Relaxed point defects in ZrSnCo2 (Fm-3m)

Each is one defect in a periodic cell, named by the atoms that it adds and removes. Nearby atoms may have rearranged, and its site needn't be the most stable one. Unless it was free, the lattice is the bulk crystal's, which may come from another functional.

One interstitial H atom (Co16HSn8Zr8, net moment 17 μB), relaxed in r2SCAN with the lattice free:
33
Lattice="6.2648 0 -6.2648 -6.2862 -6.2652 -0.0214 -0.0214 6.2652 -6.2862" pbc="T T T"
Zr -0.047 0.006 -12.527
Zr 3.107 3.151 -12.526
Co 1.548 1.566 -10.976
Co 4.683 4.716 -10.95
Zr -0.027 -3.114 -9.396
Zr -3.159 0.006 -9.416
Sn -0.025 0.006 -9.393
Zr 3.103 0.006 -9.37
Zr -0.027 3.126 -9.396
Sn 3.121 3.134 -9.388
Co -1.607 -1.553 -7.821
Co 1.551 -1.563 -7.818
H -4.735 0.006 -7.839
Co -1.607 1.566 -7.821
Co 1.551 1.575 -7.818
Co 4.709 1.566 -7.815
Co 1.551 4.639 -7.818
Zr -3.157 -3.139 -6.261
Zr -0.002 0.006 -6.265
Sn -0.019 -3.122 -6.248
Sn -3.088 0.006 -6.192
Sn 3.126 0.006 -6.242
Sn -0.019 3.134 -6.248
Co -1.582 -4.704 -4.685
Co -4.717 -1.553 -4.711
Co -1.582 -1.588 -4.685
Co 1.554 -1.553 -4.66
Co -1.582 1.601 -4.685
Co 1.554 1.566 -4.66
Sn -0.075 0.006 -3.179
Sn -3.144 -3.122 -3.123
Co -4.714 -4.627 -1.553
Co -1.556 -1.553 -1.55
